Relaxed surfaces of Y2Zr2O7 (Fd-3m)

Miller indices refer to the conventional cell with roughly a = 10.6 Å. A slab's termination, or an adsorbate's site, needn't be the most stable one. Unless it was free, the lattice is the bulk crystal's, which may come from another functional.

A (211) slab (70 O, 20 Y and 20 Zr atoms), relaxed in r2SCAN+rVV10 with the first 38 atoms held:
110
Lattice="7.4008 0 0 0 18.1282 0 0 0 25.9822" pbc="T T F"
O 1.85 5.079 11.149
O 1.85 9.611 11.149
O 3.956 11.122 11.775
O 7.146 11.122 11.775
O 3.956 15.654 11.775
O 7.146 15.654 11.775
Y 0 0 11.923
Y 3.7 0 11.923
Zr 0 9.064 11.923
Zr 3.7 9.064 11.923
O 0.255 2.474 12.07
O 3.445 2.474 12.07
O 0.255 7.007 12.07
O 3.445 7.007 12.07
O 5.551 8.517 12.696
O 5.551 13.049 12.696
Zr 1.85 6.043 12.991
Y 5.551 6.043 12.991
O 1.85 12.841 12.991
Y 1.85 15.107 12.991
Zr 5.551 15.107 12.991
O 1.85 17.373 12.991
O 5.551 3.568 13.286
O 5.551 17.164 13.286
O 0.255 5.079 13.912
O 3.445 5.079 13.912
O 0.255 9.611 13.912
O 3.445 9.611 13.912
Zr 0 3.021 14.059
Zr 3.7 3.021 14.059
Y 0 12.085 14.059
Y 3.7 12.085 14.059
O 3.956 0.964 14.207
O 7.146 0.964 14.207
O 3.956 14.56 14.207
O 7.146 14.56 14.207
O 1.85 2.474 14.833
O 1.85 7.007 14.833
O 2.812 1.265 7.519
O 4.822 10.123 7.549
O 7.397 0.163 7.561
O 3.536 14.194 7.631
Zr 3.888 2.748 7.747
Y 3.727 12.158 7.843
O 5.472 6.637 8.452
O 1.582 15.843 8.495
Zr 5.447 8.61 8.597
Zr 1.588 17.899 8.597
O 5.332 2.084 8.692
O 2.029 11.182 8.702
O 1.748 6.888 8.925
Y 5.698 17.879 8.889
Y 1.829 9.09 9.063
O 5.633 15.566 9.112
O 3.201 3.83 9.23
Zr 3.532 15.169 9.373
O 3.58 17.277 9.431
O 0.107 3.689 9.694
O 7.045 8.871 9.764
O 4.056 12.894 9.83
Zr 0.116 15.177 9.797
Y 0.005 5.848 9.864
Y 3.578 6.046 9.921
O 3.927 8.509 9.852
O 7.106 13.103 9.948
O 0.123 17.323 9.95
O 1.863 1.009 10.382
O 1.937 14.402 10.643
Zr 1.748 2.965 10.673
Y 1.807 12.224 10.786
Y 5.668 2.95 10.906
O 5.459 5.25 10.934
O 5.55 0.758 11.004
Zr 5.602 12.227 10.969
O 5.459 6.836 15.048
O 5.55 11.328 14.978
Zr 5.602 17.986 15.013
Y 5.668 9.135 15.077
Y 1.807 17.99 15.196
Zr 1.748 9.12 15.309
O 1.937 15.811 15.339
O 1.863 11.077 15.6
O 0.123 12.891 16.032
O 7.106 17.111 16.034
O 3.927 3.577 16.13
Y 3.578 6.04 16.061
Y 0.005 6.237 16.118
O 7.045 3.214 16.219
Zr 0.116 15.036 16.185
O 4.056 17.32 16.152
O 0.107 8.397 16.288
O 3.58 12.937 16.552
Zr 3.532 15.045 16.609
O 3.201 8.256 16.752
Y 1.829 2.995 16.92
O 5.633 14.647 16.87
O 1.748 5.198 17.057
Y 5.698 12.335 17.094
O 2.029 0.904 17.28
O 5.332 10.001 17.29
Zr 5.447 3.475 17.386
Zr 1.588 12.315 17.385
O 5.472 5.449 17.53
O 1.582 14.371 17.487
Y 3.727 18.056 18.14
Zr 3.888 9.338 18.235
O 4.822 1.963 18.433
O 7.397 11.922 18.421
O 3.536 16.02 18.351
O 2.812 10.821 18.463

A (211) slab (112 O, 32 Y and 32 Zr atoms), relaxed in r2SCAN+rVV10 with the first 60 atoms held:
176
Lattice="7.4008 0 0 0 18.1282 0 0 0 32.3915" pbc="T T F"
O 5.551 3.568 13.286
O 5.551 17.164 13.286
O 0.255 5.079 13.912
O 3.445 5.079 13.912
O 0.255 9.611 13.912
O 3.445 9.611 13.912
Zr 0 3.021 14.059
Zr 3.7 3.021 14.059
Y 0 12.085 14.059
Y 3.7 12.085 14.059
O 3.956 0.964 14.207
O 7.146 0.964 14.207
O 3.956 14.56 14.207
O 7.146 14.56 14.207
O 1.85 2.474 14.833
O 1.85 7.007 14.833
Y 1.85 0 15.128
Zr 5.551 0 15.128
O 5.551 6.798 15.128
Zr 1.85 9.064 15.128
Y 5.551 9.064 15.128
O 5.551 11.33 15.128
O 1.85 11.122 15.422
O 1.85 15.654 15.422
O 3.956 3.568 16.048
O 7.146 3.568 16.048
O 3.956 17.164 16.048
O 7.146 17.164 16.048
Y 0 6.043 16.196
Y 3.7 6.043 16.196
Zr 0 15.107 16.196
Zr 3.7 15.107 16.196
O 0.255 8.517 16.343
O 3.445 8.517 16.343
O 0.255 13.049 16.343
O 3.445 13.049 16.343
O 5.551 0.964 16.969
O 5.551 14.56 16.969
O 1.85 0.755 17.264
Y 1.85 3.021 17.264
Zr 5.551 3.021 17.264
O 1.85 5.287 17.264
Zr 1.85 12.085 17.264
Y 5.551 12.085 17.264
O 5.551 5.079 17.559
O 5.551 9.611 17.559
O 0.255 11.122 18.185
O 3.445 11.122 18.185
O 0.255 15.654 18.185
O 3.445 15.654 18.185
Y 0 0 18.332
Y 3.7 0 18.332
Zr 0 9.064 18.332
Zr 3.7 9.064 18.332
O 3.956 2.474 18.48
O 7.146 2.474 18.48
O 3.956 7.007 18.48
O 7.146 7.007 18.48
O 1.85 8.517 19.106
O 1.85 13.049 19.106
O 2.842 1.19 7.444
O 7.388 0.192 7.617
Zr 3.878 2.711 7.722
O 4.826 10.12 7.717
O 3.652 14.022 7.929
Y 3.617 11.955 7.966
O 1.634 15.878 8.497
O 5.527 6.775 8.621
Zr 1.607 17.956 8.601
O 5.306 2.088 8.725
O 1.822 11.089 8.669
O 1.754 6.769 8.866
Zr 5.432 8.742 8.946
Y 5.738 17.933 8.964
O 3.124 3.837 9.107
Y 1.845 8.966 9.13
O 5.643 15.614 9.168
Zr 3.519 15.255 9.45
O 3.598 17.332 9.48
O 0.065 3.764 9.714
O 7.247 8.67 9.81
Zr 0.132 15.217 9.774
Y 3.576 6.005 9.896
Y 7.375 5.977 9.871
O 3.749 8.287 9.902
O 7.046 13.094 9.86
O 0.177 17.318 10.045
O 3.876 12.276 10.128
O 1.936 1.049 10.298
Zr 1.718 3.026 10.647
O 1.935 14.369 10.621
Y 1.653 12.173 10.711
Y 5.703 2.996 10.929
O 5.34 9.994 10.912
Zr 5.708 12.089 10.89
O 5.541 0.76 11.041
O 5.431 5.241 10.98
O 1.925 5.019 11.234
O 1.949 9.663 11.317
O 3.97 15.611 11.636
Y 3.572 0.117 11.733
O 7.207 15.486 11.793
Zr 7.228 9.17 11.932
O 7.335 11.273 11.888
O 3.371 2.578 11.977
O 0.334 7.115 11.969
Zr 3.799 8.956 11.951
O 0.294 2.446 12.055
O 3.46 7.02 12.112
Y 7.313 18.097 12.093
O 5.36 12.888 12.67
O 5.58 8.357 12.896
Y 1.91 15.066 12.935
Zr 5.489 15.15 12.902
Zr 1.805 6.047 12.995
Y 5.48 5.966 13.049
O 1.936 12.773 12.974
O 1.865 17.374 12.98
Y 1.78 6.119 19.342
Zr 5.505 6.039 19.396
O 5.566 12.84 19.411
O 5.636 17.441 19.417
O 1.879 3.728 19.495
Zr 1.788 15.064 19.49
Y 5.61 15.148 19.456
O 1.659 17.326 19.722
O 7.16 5.065 20.28
O 3.995 9.639 20.337
Y 3.612 12.117 20.299
Zr 0.098 3.129 20.441
O 4.034 4.97 20.423
O 7.071 9.508 20.415
O 3.635 0.812 20.503
Zr 3.528 2.915 20.46
O 3.507 14.728 20.598
Y 7.272 11.968 20.659
O 0.27 14.603 20.756
O 5.649 2.423 21.075
O 5.625 7.066 21.157
O 1.731 6.845 21.411
O 1.84 11.326 21.351
O 1.64 2.091 21.479
Y 2.003 9.09 21.463
Zr 2.007 18.125 21.502
Zr 5.419 9.059 21.744
Y 5.354 18.041 21.681
O 5.636 15.844 21.771
O 5.636 11.036 22.094
O 3.878 12.896 22.347
O 0.175 17.938 22.264
O 0.049 3.799 22.489
Y 3.675 6.109 22.52
Y 7.277 6.08 22.496
O 3.346 17.12 22.531
O 3.546 3.415 22.582
Zr 3.832 14.997 22.618
O 3.765 8.322 22.677
O 7.298 12.882 22.912
Zr 7.22 14.958 22.942
O 1.943 14.599 23.224
Y 5.546 3.119 23.262
O 6.824 8.249 23.284
Zr 1.731 3.343 23.446
Y 2.037 12.281 23.427
O 5.454 5.317 23.526
O 5.522 0.997 23.723
O 1.606 9.998 23.666
O 1.827 5.31 23.77
Zr 5.307 12.258 23.79
O 5.335 14.336 23.895
Y 7.317 0.131 24.426
O 7.352 16.192 24.462
O 1.125 1.965 24.674
Zr 0.177 9.375 24.669
O 3.688 11.894 24.775
O 6.542 10.896 24.947

A (211) slab (70 O, 20 Y and 20 Zr atoms), relaxed in r2SCAN+rVV10 with the first 40 atoms held:
110
Lattice="7.4008 0 0 0 18.1282 0 0 0 25.9822" pbc="T T F"
O 3.956 8.517 11.002
O 7.146 8.517 11.002
O 3.956 13.049 11.002
O 7.146 13.049 11.002
O 1.85 0.964 11.628
O 1.85 14.56 11.628
O 5.551 0.755 11.923
Zr 1.85 3.021 11.923
Y 5.551 3.021 11.923
O 5.551 5.287 11.923
Y 1.85 12.085 11.923
Zr 5.551 12.085 11.923
O 1.85 5.079 12.218
O 1.85 9.611 12.218
O 3.956 11.122 12.844
O 7.146 11.122 12.844
O 3.956 15.654 12.844
O 7.146 15.654 12.844
Y 0 0 12.991
Y 3.7 0 12.991
Zr 0 9.064 12.991
Zr 3.7 9.064 12.991
O 0.255 2.474 13.138
O 3.445 2.474 13.138
O 0.255 7.007 13.138
O 3.445 7.007 13.138
O 5.551 8.517 13.765
O 5.551 13.049 13.765
Zr 1.85 6.043 14.059
Y 5.551 6.043 14.059
O 1.85 12.841 14.059
Y 1.85 15.107 14.059
Zr 5.551 15.107 14.059
O 1.85 17.373 14.059
O 5.551 3.568 14.354
O 5.551 17.164 14.354
O 0.255 5.079 14.98
O 3.445 5.079 14.98
O 0.255 9.611 14.98
O 3.445 9.611 14.98
Zr 5.551 5.78 7.634
O 4.166 4.544 7.679
O 6.935 4.544 7.679
O 5.551 12.473 7.694
Y 5.551 14.573 7.894
O 1.85 3.008 8.047
O 3.867 9.574 8.554
O 7.234 9.574 8.554
O 0.056 14.173 8.704
O 3.645 14.173 8.704
O 0.244 0.816 8.81
O 3.456 0.816 8.81
Zr 0.056 2.829 8.792
Zr 3.644 2.829 8.792
Y 3.839 11.938 8.981
Y 7.262 11.938 8.981
O 5.551 6.72 9.343
O 5.551 2.364 9.543
Zr 5.551 9.025 9.528
O 1.85 16.014 9.51
O 1.85 11.338 9.798
O 5.551 15.754 9.794
Y 1.85 9.054 9.875
Zr 1.85 17.978 9.859
Y 5.551 18.102 9.927
O 1.85 6.836 9.952
O 5.551 10.978 10.162
O 0.276 3.635 10.605
O 3.425 3.635 10.605
Zr 0.187 15.169 10.579
Zr 3.514 15.169 10.579
O 0.091 17.289 10.859
O 3.61 17.289 10.859
Y 0.08 6.185 11.025
Y 3.62 6.185 11.025
Zr 3.73 3.019 15.172
Zr 7.371 3.019 15.172
Y 0.093 11.924 15.19
Y 3.608 11.924 15.19
O 3.999 1.002 15.32
O 7.102 1.002 15.32
O 3.758 14.806 15.362
O 7.344 14.806 15.362
O 1.85 2.451 15.745
O 1.85 7.171 15.739
Y 1.85 0.183 16.06
Y 5.551 8.963 16.08
O 5.551 6.687 16.157
Zr 5.551 17.976 16.25
O 5.551 11.172 16.262
O 1.85 11.189 16.383
Zr 1.85 9.226 16.481
Y 0.223 6.27 17.043
Y 3.478 6.27 17.043
O 3.803 17.082 16.959
O 7.298 17.082 16.959
O 4.135 3.739 17.209
O 6.967 3.739 17.209
O 3.76 12.978 17.272
O 7.342 12.978 17.272
O 0.1 8.482 17.386
O 3.6 8.482 17.386
Zr 0.015 15.014 17.355
Zr 3.685 15.014 17.355
O 5.551 1.254 17.862
Y 5.551 12.349 18.049
O 1.85 15.172 18.077
O 1.85 5.721 18.208
Zr 5.551 3.061 18.259
O 5.551 14.749 18.258

A (211) slab (112 O, 32 Y and 32 Zr atoms), relaxed in r2SCAN+rVV10 with the first 62 atoms held:
176
Lattice="7.4008 0 0 0 18.1282 0 0 0 32.3915" pbc="T T F"
O 0.255 2.474 13.138
O 3.445 2.474 13.138
O 0.255 7.007 13.138
O 3.445 7.007 13.138
O 5.551 8.517 13.765
O 5.551 13.049 13.765
Zr 1.85 6.043 14.059
Y 5.551 6.043 14.059
O 1.85 12.841 14.059
Y 1.85 15.107 14.059
Zr 5.551 15.107 14.059
O 1.85 17.373 14.059
O 5.551 3.568 14.354
O 5.551 17.164 14.354
O 0.255 5.079 14.98
O 3.445 5.079 14.98
O 0.255 9.611 14.98
O 3.445 9.611 14.98
Zr 0 3.021 15.128
Zr 3.7 3.021 15.128
Y 0 12.085 15.128
Y 3.7 12.085 15.128
O 3.956 0.964 15.275
O 7.146 0.964 15.275
O 3.956 14.56 15.275
O 7.146 14.56 15.275
O 1.85 2.474 15.901
O 1.85 7.007 15.901
Y 1.85 0 16.196
Zr 5.551 0 16.196
O 5.551 6.798 16.196
Zr 1.85 9.064 16.196
Y 5.551 9.064 16.196
O 5.551 11.33 16.196
O 1.85 11.122 16.49
O 1.85 15.654 16.49
O 3.956 3.568 17.117
O 7.146 3.568 17.117
O 3.956 17.164 17.117
O 7.146 17.164 17.117
Y 0 6.043 17.264
Y 3.7 6.043 17.264
Zr 0 15.107 17.264
Zr 3.7 15.107 17.264
O 0.255 8.517 17.411
O 3.445 8.517 17.411
O 0.255 13.049 17.411
O 3.445 13.049 17.411
O 5.551 0.964 18.037
O 5.551 14.56 18.037
O 1.85 0.755 18.332
Y 1.85 3.021 18.332
Zr 5.551 3.021 18.332
O 1.85 5.287 18.332
Zr 1.85 12.085 18.332
Y 5.551 12.085 18.332
O 5.551 5.079 18.627
O 5.551 9.611 18.627
O 0.255 11.122 19.253
O 3.445 11.122 19.253
O 0.255 15.654 19.253
O 3.445 15.654 19.253
O 4.164 4.457 7.638
O 6.937 4.457 7.638
Zr 5.551 5.697 7.586
O 5.551 12.438 7.733
Y 5.551 14.546 7.91
O 1.85 2.958 8.121
O 3.813 9.579 8.615
O 7.289 9.579 8.615
O 0.059 14.152 8.715
O 3.642 14.152 8.715
O 0.215 0.779 8.781
O 3.485 0.779 8.781
Zr 0.043 2.807 8.824
Zr 3.657 2.807 8.824
Y 3.844 11.918 9.029
Y 7.257 11.918 9.029
O 5.551 6.666 9.26
Zr 5.551 8.995 9.547
O 1.85 15.99 9.546
O 5.551 2.325 9.606
Y 1.85 9.045 9.838
O 5.551 15.737 9.804
Zr 1.85 17.982 9.798
O 1.85 11.356 9.862
O 1.85 6.844 9.986
Y 5.551 18.124 9.963
O 5.551 10.953 10.229
O 0.264 3.664 10.612
O 3.437 3.664 10.612
Zr 0.182 15.167 10.58
Zr 3.518 15.167 10.58
O 0.082 17.287 10.857
O 3.619 17.287 10.857
Y 0.08 6.144 11.046
Y 3.62 6.144 11.046
O 4.128 8.407 11.018
O 6.974 8.407 11.018
O 4.003 13.09 11.027
O 7.099 13.09 11.027
O 1.85 1.009 11.472
O 1.85 14.455 11.661
Zr 1.85 2.977 11.932
Y 1.85 12.187 11.947
O 5.551 0.804 12.022
Y 5.551 3.028 11.994
O 5.551 5.288 11.96
Zr 5.551 12.161 11.981
O 1.85 9.461 12.156
O 1.85 5.037 12.262
O 3.912 11.136 12.841
O 7.189 11.136 12.841
O 3.963 15.598 12.779
O 7.138 15.598 12.779
Zr 3.735 9.095 12.955
Zr 7.366 9.095 12.955
Y 3.752 17.998 13.005
Y 7.349 17.998 13.005
Y 0.032 0.015 19.446
Y 3.668 0.015 19.446
Zr 3.719 9.071 19.433
Zr 7.382 9.071 19.433
O 3.9 6.974 19.509
O 7.201 6.974 19.509
O 3.948 2.497 19.588
O 7.153 2.497 19.588
O 1.85 8.52 20.198
O 1.85 13.145 20.203
Y 5.551 15.076 20.277
Y 1.85 6.031 20.435
Zr 5.551 6.095 20.384
O 5.551 12.854 20.435
Zr 1.85 15.134 20.526
O 5.551 17.403 20.554
O 1.85 3.612 20.799
O 1.85 17.234 20.756
O 4.057 5.048 21.373
O 7.045 5.048 21.373
O 4.041 9.571 21.377
O 7.06 9.571 21.377
Zr 0.007 3.041 21.574
Zr 3.694 3.041 21.574
Y 3.81 11.876 21.602
Y 7.291 11.876 21.602
O 0.283 0.991 21.724
O 3.417 0.991 21.724
O 0.062 14.886 21.726
O 3.638 14.886 21.726
O 5.551 7.179 22.142
O 5.551 2.44 22.238
Y 5.551 0.201 22.511
O 1.85 6.652 22.549
Y 1.85 8.91 22.513
O 1.85 11.142 22.629
Zr 1.85 18.038 22.693
O 5.551 11.176 22.803
Zr 5.551 9.186 22.92
Y 3.934 6.229 23.415
Y 7.167 6.229 23.415
O 0.139 17.097 23.418
O 3.562 17.097 23.418
O 0.436 3.801 23.631
O 3.264 3.801 23.631
O 0.074 12.994 23.599
O 3.627 12.994 23.599
Zr 3.717 15.04 23.727
Zr 7.384 15.04 23.727
O 3.774 8.471 23.786
O 7.327 8.471 23.786
O 1.85 1.314 24.264
Y 1.85 12.364 24.406
O 5.551 15.167 24.456
O 5.551 5.738 24.618
O 1.85 14.735 24.629
Zr 1.85 3.127 24.674
